Relaxed structures: Fm-3m NaCl(100) on Fm-3m SrO(100)

4 cells of NaCl(100) on 5 of SrO(100), with [01-1] along [01-3]; the film is strained by +3.7% and +3.7% in the plane and −1.3% along its normal. The learned potential PET-MAD placed the film on the substrate, for up to three pairs of terminations. DFT then relaxed up to 6 Å on each side of the interface, with the rest of the substrate held and the rest of the film rigid, and the same atoms of each slab alone.

The interface (28 Cl, 28 Na, 35 O and 35 Sr atoms), relaxed in r2SCAN+rVV10:
126
Lattice="3.6408 7.2816 0 -7.2816 3.6408 0 0 0 50.4" pbc="T T F"
Sr 0 0 7.674
O -1.821 1.816 7.745
Sr -3.641 3.641 7.674
Sr 0 3.641 7.674
O -5.462 5.457 7.745
O -1.822 5.457 7.745
O 1.819 5.457 7.745
Sr -3.641 7.282 7.674
Sr 0 7.282 7.674
O -1.822 9.098 7.745
O -0.001 0.001 10.226
Sr -1.82 1.822 10.225
O -3.642 3.642 10.226
O -0.001 3.642 10.226
Sr -5.461 5.463 10.225
Sr -1.82 5.463 10.225
Sr 1.821 5.463 10.225
O -3.642 7.283 10.226
O -0.001 7.283 10.226
Sr -1.82 9.104 10.225
Sr 0 0 12.806
O -1.82 1.82 12.806
Sr -3.641 3.641 12.806
Sr 0 3.641 12.806
O -5.461 5.461 12.806
O -1.82 5.461 12.806
O 1.82 5.461 12.806
Sr -3.641 7.282 12.806
Sr 0 7.282 12.806
O -1.82 9.102 12.806
O 0 0 15.38
Sr -1.82 1.82 15.38
O -3.641 3.641 15.38
O 0 3.641 15.38
Sr -5.461 5.461 15.38
Sr -1.82 5.461 15.38
Sr 1.82 5.461 15.38
O -3.641 7.282 15.38
O 0 7.282 15.38
Sr -1.82 9.102 15.38
Sr 0 0 17.955
O -1.82 1.82 17.955
Sr -3.641 3.641 17.955
Sr 0 3.641 17.955
O -5.461 5.461 17.955
O -1.82 5.461 17.955
O 1.82 5.461 17.955
Sr -3.641 7.282 17.955
Sr 0 7.282 17.955
O -1.82 9.102 17.955
O -3.611 3.628 20.547
Sr -5.466 5.441 20.52
Sr -1.805 5.461 20.514
Sr 1.803 5.468 20.528
O -3.651 7.284 20.537
O 0.012 7.31 20.542
O 3.615 7.283 20.544
Sr -1.817 9.114 20.52
Sr -1.815 1.817 20.557
O -0.003 3.617 20.551
O -1.799 5.499 22.947
O -5.431 5.407 22.969
O 1.768 5.445 23.006
Sr -3.656 7.271 23.004
O -1.845 9.122 22.969
Sr 0.043 3.631 23.097
Sr -3.608 3.683 23.089
Sr -0.055 7.307 23.1
Sr -3.642 10.868 23.105
O -1.791 1.827 23.258
Na -1.676 1.86 25.726
Cl 1.157 2.909 26.17
Cl -2.635 4.524 26.16
Cl 3.147 6.443 26.181
Cl -0.605 8.053 26.173
Na -5.264 3.828 26.323
Na 0.483 5.529 26.282
Na -3.28 7.29 26.419
Cl -1.55 1.847 28.903
Na -2.447 4.527 28.95
Na 1.126 2.772 28.966
Cl -5.194 3.676 28.991
Cl 0.279 5.497 28.974
Na 3.006 6.453 28.981
Cl -3.37 7.315 29.022
Na -0.588 8.23 28.965
Na -1.548 1.853 31.723
Cl 1.183 2.763 31.723
Na -5.188 3.674 31.723
Cl -2.458 4.584 31.723
Na 0.273 5.494 31.723
Cl 3.003 6.404 31.723
Na -3.368 7.314 31.723
Cl -0.637 8.225 31.723
Cl -1.548 1.853 34.462
Na 1.183 2.763 34.462
Cl -5.188 3.674 34.462
Na -2.458 4.584 34.462
Cl 0.273 5.494 34.462
Na 3.003 6.404 34.462
Cl -3.368 7.314 34.462
Na -0.637 8.225 34.462
Na -1.548 1.853 37.201
Cl 1.183 2.763 37.201
Na -5.188 3.674 37.201
Cl -2.458 4.584 37.201
Na 0.273 5.494 37.201
Cl 3.003 6.404 37.201
Na -3.368 7.314 37.201
Cl -0.637 8.225 37.201
Cl -1.549 1.853 39.932
Cl -5.19 3.674 39.932
Cl 0.271 5.494 39.932
Cl -3.369 7.314 39.932
Na 1.195 2.772 39.963
Na -2.446 4.592 39.963
Na 3.016 6.412 39.963
Na -0.625 8.233 39.963
Na -1.546 1.856 42.634
Na -5.186 3.676 42.634
Na 0.275 5.496 42.634
Na -3.366 7.317 42.634
Cl 1.184 2.763 42.734
Cl -2.457 4.584 42.734
Cl 3.004 6.404 42.734
Cl -0.637 8.224 42.734

The strained slab of Fm-3m NaCl(100) alone (28 Cl and 28 Na atoms), relaxed in r2SCAN+rVV10:
56
Lattice="3.6408 7.2816 0 -7.2816 3.6408 0 0 0 30.24" pbc="T T F"
Cl 1.178 2.746 6.85
Cl -2.458 4.573 6.849
Cl 2.99 6.386 6.85
Cl -0.644 8.214 6.847
Na 0.281 5.49 6.941
Na -3.367 7.304 6.949
Na -1.551 1.848 6.95
Na -5.191 3.66 6.95
Cl -1.554 1.84 9.647
Na 1.179 2.753 9.615
Cl -5.192 3.662 9.649
Na -2.457 4.572 9.613
Cl 0.267 5.485 9.649
Na 2.999 6.391 9.615
Cl -3.372 7.306 9.649
Na -0.641 8.211 9.614
Na -1.552 1.842 12.381
Cl 1.178 2.752 12.381
Na -5.193 3.662 12.381
Cl -2.463 4.573 12.381
Na 0.268 5.483 12.381
Cl 2.999 6.393 12.381
Na -3.373 7.303 12.381
Cl -0.642 8.213 12.381
Cl -1.552 1.842 15.121
Na 1.178 2.752 15.121
Cl -5.193 3.662 15.121
Na -2.463 4.573 15.121
Cl 0.268 5.483 15.121
Na 2.999 6.393 15.121
Cl -3.373 7.303 15.121
Na -0.642 8.213 15.121
Na -1.552 1.842 17.86
Cl 1.178 2.752 17.86
Na -5.193 3.662 17.86
Cl -2.463 4.573 17.86
Na 0.268 5.483 17.86
Cl 2.999 6.393 17.86
Na -3.373 7.303 17.86
Cl -0.642 8.213 17.86
Cl -1.554 1.842 20.591
Na 1.19 2.76 20.622
Cl -5.195 3.662 20.591
Na -2.45 4.581 20.622
Cl 0.266 5.483 20.591
Na 3.011 6.401 20.622
Cl -3.374 7.303 20.591
Na -0.63 8.221 20.622
Na -1.55 1.844 23.293
Na -5.191 3.665 23.293
Na 0.27 5.485 23.293
Na -3.371 7.306 23.293
Cl 1.179 2.752 23.393
Cl -2.462 4.572 23.393
Cl 2.999 6.393 23.393
Cl -0.642 8.213 23.393
